Relaxed crystal structures

YAlSe3 (Pm), relaxed in r2SCAN+rVV10:
{"group": "Pm", "cell": {"a": 7.254, "b": 3.887, "c": 10.223, "beta": 105.86}, "sites": [["Y", "1a", 0, 0, 0], ["Y", "1a", 0.0011, 0, 0.3758], ["Al", "1b", 0.2123, 0.5, 0.6525], ["Al", "1b", 0.5685, 0.5, 0.0156], ["Se", "1a", 0.3621, 0, 0.5847], ["Se", "1a", 0.6332, 0, 0.1608], ["Se", "1b", 0.1274, 0.5, 0.2148], ["Se", "1b", 0.2325, 0.5, 0.8934], ["Se", "1b", 0.7408, 0.5, 0.8544], ["Se", "1b", 0.8812, 0.5, 0.5306]]}

YAl3C3 (P63/mmc), relaxed in r2SCAN+rVV10:
{"group": "P6_3/mmc", "cell": {"a": 3.416, "c": 17.249}, "sites": [["Y", "2a", 0, 0, 0], ["Al", "2c", "1/3", "2/3", 0.25], ["Al", "4f", "1/3", "2/3", 0.6341], ["C", "2d", "1/3", "2/3", 0.75], ["C", "4f", "1/3", "2/3", 0.0934]]}

CaYAlO4 (I4mm), relaxed in r2SCAN+rVV10:
{"group": "I4mm", "cell": {"a": 3.629, "c": 11.782}, "sites": [["Al", "2a", 0, 0, 0], ["Y", "2a", 0, 0, 0.353], ["Ca", "2a", 0, 0, 0.6376], ["O", "2a", 0, 0, 0.1643], ["O", "2a", 0, 0, 0.8268], ["O", "4b", 0, 0.5, 0.9891]]}

YBiAl2Se6 (Pm), relaxed in r2SCAN+rVV10:
{"group": "Pm", "cell": {"a": 7.239, "b": 3.888, "c": 10.417, "beta": 105.81}, "sites": [["Y", "1a", 0, 0, 0], ["Bi", "1a", 0.0105, 0, 0.3736], ["Al", "1b", 0.2129, 0.5, 0.6565], ["Al", "1b", 0.5702, 0.5, 0.0076], ["Se", "1a", 0.3636, 0, 0.5862], ["Se", "1a", 0.6378, 0, 0.1489], ["Se", "1b", 0.1524, 0.5, 0.2062], ["Se", "1b", 0.2328, 0.5, 0.8912], ["Se", "1b", 0.7425, 0.5, 0.8492], ["Se", "1b", 0.8824, 0.5, 0.5332]]}

YAl2SbSe6 (Pm), relaxed in r2SCAN+rVV10:
{"group": "Pm", "cell": {"a": 7.226, "b": 3.869, "c": 10.27, "beta": 105.54}, "sites": [["Y", "1a", 0, 0, 0], ["Al", "1b", 0.2177, 0.5, 0.6527], ["Al", "1b", 0.5731, 0.5, 0.0066], ["Sb", "1a", 0.017, 0, 0.3726], ["Se", "1a", 0.3643, 0, 0.5761], ["Se", "1a", 0.6458, 0, 0.1498], ["Se", "1b", 0.1585, 0.5, 0.2094], ["Se", "1b", 0.2355, 0.5, 0.8895], ["Se", "1b", 0.7444, 0.5, 0.8444], ["Se", "1b", 0.8887, 0.5, 0.5268]]}

YAl2SbS6 (Pm), relaxed in r2SCAN+rVV10:
{"group": "Pm", "cell": {"a": 6.901, "b": 3.725, "c": 9.867, "beta": 105.49}, "sites": [["Y", "1a", 0, 0, 0], ["Al", "1b", 0.225, 0.5, 0.6593], ["Al", "1b", 0.5666, 0.5, 0.0128], ["Sb", "1a", 0.0076, 0, 0.3778], ["S", "1a", 0.3557, 0, 0.5801], ["S", "1a", 0.6357, 0, 0.1479], ["S", "1b", 0.1388, 0.5, 0.2089], ["S", "1b", 0.2357, 0.5, 0.8906], ["S", "1b", 0.7396, 0.5, 0.8554], ["S", "1b", 0.8991, 0.5, 0.5368]]}

Y3Al4SbSe12 (Pm), relaxed in r2SCAN+rVV10:
{"group": "Pm", "cell": {"a": 7.268, "b": 3.873, "c": 20.498, "beta": 106.37}, "sites": [["Y", "1a", 0, 0, 0], ["Y", "1a", -0.0259, 0, 0.4986], ["Y", "1a", -0.0144, 0, 0.6872], ["Sb", "1a", -0.0269, 0, 0.1843], ["Al", "1b", 0.5577, 0.5, 0.0102], ["Al", "1b", 0.184, 0.5, 0.3255], ["Al", "1b", 0.545, 0.5, 0.5055], ["Al", "1b", 0.2009, 0.5, 0.8251], ["Se", "1a", 0.5918, 0, 0.0829], ["Se", "1b", 0.1265, 0.5, 0.1071], ["Se", "1b", 0.8529, 0.5, 0.263], ["Se", "1a", 0.3303, 0, 0.2899], ["Se", "1b", 0.7129, 0.5, 0.4241], ["Se", "1b", 0.2073, 0.5, 0.4457], ["Se", "1a", 0.6162, 0, 0.5781], ["Se", "1b", 0.107, 0.5, 0.6054], ["Se", "1b", 0.8674, 0.5, 0.7643], ["Se", "1a", 0.3491, 0, 0.7904], ["Se", "1b", 0.7306, 0.5, 0.9305], ["Se", "1b", 0.2223, 0.5, 0.9446]]}

YAl2AsSe6 (P1), relaxed in r2SCAN+rVV10:
{"group": "P1", "cell": {"a": 7.205, "b": 3.87, "c": 9.908, "alpha": 87.63, "beta": 105.48, "gamma": 90.85}, "sites": [["Y", "1a", 0, 0, 0], ["As", "1a", 0.0436, 0.0727, 0.3737], ["Al", "1a", 0.2255, 0.5055, 0.6462], ["Al", "1a", 0.5832, 0.4982, 0.0075], ["Se", "1a", 0.369, 0.02, 0.5626], ["Se", "1a", 0.6707, -0.0129, 0.1541], ["Se", "1a", 0.1737, 0.4695, 0.2157], ["Se", "1a", 0.2436, 0.5118, 0.891], ["Se", "1a", 0.7483, 0.5112, 0.8339], ["Se", "1a", 0.902, 0.4503, 0.5126]]}

YAl2AsSe6 (P1), relaxed in r2SCAN:
{"group": "P1", "cell": {"a": 7.304, "b": 3.897, "c": 10, "alpha": 87.52, "beta": 105.71, "gamma": 90.78}, "sites": [["Y", "1a", 0, 0, 0], ["As", "1a", 0.0447, 0.0817, 0.3746], ["Al", "1a", 0.2215, 0.5094, 0.6475], ["Al", "1a", 0.5841, 0.4983, 0.0039], ["Se", "1a", 0.3626, 0.0245, 0.565], ["Se", "1a", 0.6739, -0.0134, 0.148], ["Se", "1a", 0.1703, 0.4668, 0.2148], ["Se", "1a", 0.2453, 0.5108, 0.8916], ["Se", "1a", 0.7521, 0.5121, 0.835], ["Se", "1a", 0.9041, 0.4534, 0.5113]]}

YAl2AsSe6 (P1), relaxed in r2SCAN+rVV10:
{"group": "P1", "cell": {"a": 7.177, "b": 3.942, "c": 10.01, "alpha": 87.27, "beta": 105.94, "gamma": 91.36}, "sites": [["As", "1a", 0, 0.19, 0], ["Y", "1a", -0.037, -0.0831, 0.3696], ["Al", "1a", 0.193, 0.393, 0.6502], ["Al", "1a", 0.5504, 0.4574, 0.0369], ["Se", "1a", 0.3421, -0.0897, 0.5809], ["Se", "1a", 0.5785, -0.0557, 0.1814], ["Se", "1a", 0.121, 0.4427, 0.2239], ["Se", "1a", 0.2195, 0.5324, 0.889], ["Se", "1a", 0.7286, 0.514, 0.8707], ["Se", "1a", 0.8576, 0.3895, 0.5342]]}

YAl2AsSe6 (Pc), relaxed in r2SCAN+rVV10:
{"group": "Pc", "cell": {"a": 7.205, "b": 3.871, "c": 19.784, "beta": 105.33}, "sites": [["Y", "2a", 0, -0.053, 0], ["As", "2a", 0.0451, 0.0555, 0.1872], ["Al", "2a", 0.2266, 0.5111, 0.3233], ["Al", "2a", 0.5838, 0.4478, 0.004], ["Se", "2a", 0.37, 0.0131, 0.2813], ["Se", "2a", 0.6716, -0.0498, 0.0773], ["Se", "2a", 0.1741, 0.4314, 0.1079], ["Se", "2a", 0.2445, 0.5456, 0.4458], ["Se", "2a", 0.7491, 0.5571, 0.4171], ["Se", "2a", 0.9034, 0.4501, 0.2569]]}

YAl2AsSe6 (Pm), relaxed in r2SCAN+rVV10:
{"group": "Pm", "cell": {"a": 7.205, "b": 3.826, "c": 9.935, "beta": 106.03}, "sites": [["Y", "1a", 0, 0, 0], ["As", "1a", 0.0297, 0, 0.3688], ["Al", "1b", 0.2217, 0.5, 0.6435], ["Al", "1b", 0.5796, 0.5, 0.0065], ["Se", "1a", 0.3618, 0, 0.5578], ["Se", "1a", 0.6613, 0, 0.1558], ["Se", "1b", 0.165, 0.5, 0.2168], ["Se", "1b", 0.2391, 0.5, 0.8875], ["Se", "1b", 0.7427, 0.5, 0.8339], ["Se", "1b", 0.8953, 0.5, 0.5048]]}
